Relaxed surfaces of IrGaMn4 (P21/m)

Miller indices refer to the conventional cell with roughly a = 7.5 Å, b = 3.9 Å, c = 6.1 Å, beta = 107.9°. A slab's termination, or an adsorbate's site, needn't be the most stable one. Unless it was free, the lattice is the bulk crystal's, which may come from another functional.

A (211) slab (10 Ga, 10 Ir and 40 Mn atoms), relaxed in r2SCAN:
60
Lattice="7.3214 0 0 2.2508 10.4225 0 0 0 23.231" pbc="T T F"
Ga 1.552 0.167 7.085
Mn 2.133 2.729 7.144
Mn 4.614 3.649 7.082
Ga 5.285 6.159 7.06
Mn 7.884 7.112 7.113
Mn 5.781 8.856 7.079
Mn 8.474 9.742 7.124
Mn 6.658 1.921 7.151
Mn 7.435 4.506 7.219
Mn 3.261 7.909 7.165
Ir 4.152 0.96 7.324
Ir 2.617 5.421 7.318
Ir 7.912 2.9 9.343
Mn 5.856 4.601 9.346
Mn 0.1 0.268 9.396
Mn 2.639 1.125 9.411
Mn 5.379 1.975 9.428
Ga 3.248 3.708 9.406
Mn 3.795 6.344 9.402
Mn 6.462 7.216 9.373
Ga 1.769 8.108 9.396
Ir 4.4 8.94 9.42
Mn 6.94 9.814 9.355
Mn 1.225 5.509 9.46
Ir 5.872 0.425 11.563
Ga 1.21 1.278 11.621
Mn 3.835 2.154 11.611
Mn 6.512 3.03 11.635
Mn 1.728 3.892 11.597
Mn 4.405 4.767 11.621
Ga 7.03 5.643 11.611
Mn 4.897 7.394 11.572
Mn 7.614 8.23 11.623
Mn 2.877 9.114 11.608
Ir 2.368 6.497 11.668
Mn 5.594 9.95 11.659
Mn 4.445 0.578 13.829
Mn 7.015 1.413 13.771
Ga 4.991 3.213 13.825
Mn 2.861 4.947 13.804
Mn 5.601 5.796 13.82
Mn 8.14 6.653 13.835
Ir 6.091 8.404 13.811
Ga 8.722 9.236 13.835
Mn 2.384 2.321 13.886
Ir 7.649 4.022 13.889
Mn 3.551 7.53 13.876
Mn 4.029 10.128 13.858
Ir 5.623 1.501 15.913
Ir 4.088 5.961 15.907
Mn 0.805 2.416 16.013
Mn 3.626 3.273 16.15
Mn 6.107 4.192 16.088
Mn 1.582 5.001 16.08
Ga 6.688 6.755 16.145
Mn 2.016 7.603 16.107
Mn 7.23 9.435 16.066
Mn 2.607 10.232 16.118
Ga 2.955 0.763 16.172
Mn 4.71 8.488 16.152

A (21-2) slab (10 Ga, 10 Ir and 40 Mn atoms), relaxed in r2SCAN:
60
Lattice="8.0827 0 0 -3.1062 9.4302 0 0 0 23.2609" pbc="T T F"
Ga 1.948 1.184 7.056
Mn 3.037 3.536 7.066
Mn 5.776 3.556 7.08
Mn 1.768 5.826 7.14
Mn -2.485 8.226 7.139
Ga 2.964 8.184 7.054
Mn 4.617 1.11 7.194
Mn 7.363 1.168 7.174
Mn -0.95 5.784 7.203
Mn 0.212 8.209 7.188
Ir 4.441 5.882 7.321
Ir 0.386 3.463 7.353
Mn 0.722 1.991 9.445
Mn 3.388 2.003 9.364
Ga 6.11 1.974 9.399
Mn 4.661 4.341 9.384
Ga 1.962 4.364 9.423
Ir 0.46 6.686 9.368
Mn 3.146 6.747 9.383
Mn 5.85 6.759 9.361
Mn -0.88 9.023 9.444
Mn 1.797 9.026 9.416
Ir 4.472 9.07 9.439
Mn -0.743 4.313 9.481
Mn 0.872 0.492 11.581
Ir 3.591 0.486 11.566
Mn 6.271 0.48 11.619
Mn 4.918 2.808 11.642
Mn 0.709 5.194 11.628
Mn 3.416 5.188 11.63
Ga 6.121 5.182 11.637
Mn -0.709 7.524 11.633
Ga 1.962 7.536 11.624
Mn 4.667 7.53 11.631
Ir -0.484 2.802 11.695
Mn 2.234 2.796 11.68
Mn 2.384 1.296 13.816
Ir 3.611 3.648 13.822
Mn 0.88 3.695 13.817
Mn 6.286 3.692 13.845
Ga -1.962 8.354 13.837
Mn 0.743 8.405 13.78
Mn -0.282 1.285 13.898
Ga 5.079 1.313 13.862
Ir -0.46 6.032 13.892
Mn 2.232 5.959 13.901
Mn 4.936 5.971 13.878
Mn 3.422 8.377 13.877
Ir 3.642 6.836 15.94
Ir -0.386 9.255 15.908
Mn 3.826 2.12 16.087
Mn 6.572 2.178 16.067
Mn -0.211 4.51 16.072
Mn 2.485 4.492 16.122
Mn -1.768 6.892 16.121
Mn 0.95 6.934 16.058
Ga 1.159 2.104 16.204
Ga 5.119 4.534 16.207
Mn 2.307 9.161 16.181
Mn 5.046 9.182 16.194

A (001) slab (4 Ga, 4 Ir and 16 Mn atoms), relaxed in r2SCAN:
24
Lattice="3.8719 0 0 0 7.3299 0 0 0 24.3166" pbc="T T F"
Mn 2.904 0.068 7.041
Mn 2.904 3.63 7.003
Ga 0.968 5.524 7.239
Ir 0.968 1.853 7.415
Mn 2.904 1.835 9.137
Mn 2.904 5.519 9.128
Mn 0.968 3.698 9.208
Mn 0.968 0.007 9.274
Ir 2.904 0.002 11.126
Mn 0.968 1.848 11.199
Ga 2.904 3.679 11.177
Mn 0.968 5.499 11.201
Ga 0.968 0.006 13.139
Mn 2.904 1.837 13.117
Mn 2.904 5.516 13.115
Ir 0.968 3.683 13.191
Mn 2.904 3.678 15.043
Mn 2.904 7.316 15.109
Mn 0.968 1.85 15.18
Mn 0.968 5.496 15.189
Ir 2.904 1.832 16.902
Ga 2.904 5.49 17.078
Mn 0.968 0.054 17.313
Mn 0.968 3.617 17.275

A (10-1) slab (4 Ga, 4 Ir and 16 Mn atoms), relaxed in r2SCAN:
24
Lattice="3.8719 0 0 0 8.0827 0 0 0 23.7807" pbc="T T F"
Ga 2.904 1.93 7.222
Mn 2.904 4.646 7.165
Mn 2.904 7.401 7.19
Ir 0.968 0.498 8.498
Mn 0.968 5.819 8.54
Mn 0.968 3.143 8.562
Mn 2.904 7.19 9.799
Mn 2.904 1.803 9.873
Ir 2.904 4.483 9.861
Mn 0.968 0.295 11.184
Ga 0.968 3.005 11.24
Mn 0.968 5.687 11.237
Mn 2.904 4.266 12.544
Ga 2.904 6.948 12.541
Mn 2.904 1.575 12.596
Mn 0.968 0.067 13.907
Ir 0.968 5.47 13.919
Mn 0.968 2.763 13.982
Mn 2.904 4.134 15.241
Mn 2.904 6.809 15.218
Ir 2.904 1.372 15.283
Mn 0.968 2.552 16.591
Mn 0.968 5.306 16.616
Ga 0.968 8.022 16.559

A (100) slab (4 Ga, 4 Ir and 16 Mn atoms), relaxed in r2SCAN:
24
Lattice="3.8719 0 0 0 6.2138 0 0 0 27.7953" pbc="T T F"
Mn 2.904 5.994 7.238
Mn 0.968 1.854 7.851
Ga 2.904 3.646 8.326
Ir 0.968 5.547 8.863
Mn 2.904 1.146 9.504
Mn 0.968 3.186 10.13
Mn 2.904 4.975 10.678
Mn 0.968 0.749 11.245
Ir 2.904 2.523 11.821
Ga 0.968 4.462 12.447
Mn 2.904 0.117 13.002
Mn 0.968 2.058 13.623
Mn 2.904 3.85 14.173
Mn 0.968 5.791 14.795
Ga 2.904 1.445 15.35
Ir 0.968 3.385 15.976
Mn 2.904 5.158 16.551
Mn 0.968 0.933 17.118
Mn 2.904 2.721 17.667
Mn 0.968 4.762 18.292
Ir 2.904 0.361 18.934
Ga 0.968 2.262 19.471
Mn 2.904 4.053 19.946
Mn 0.968 6.127 20.559
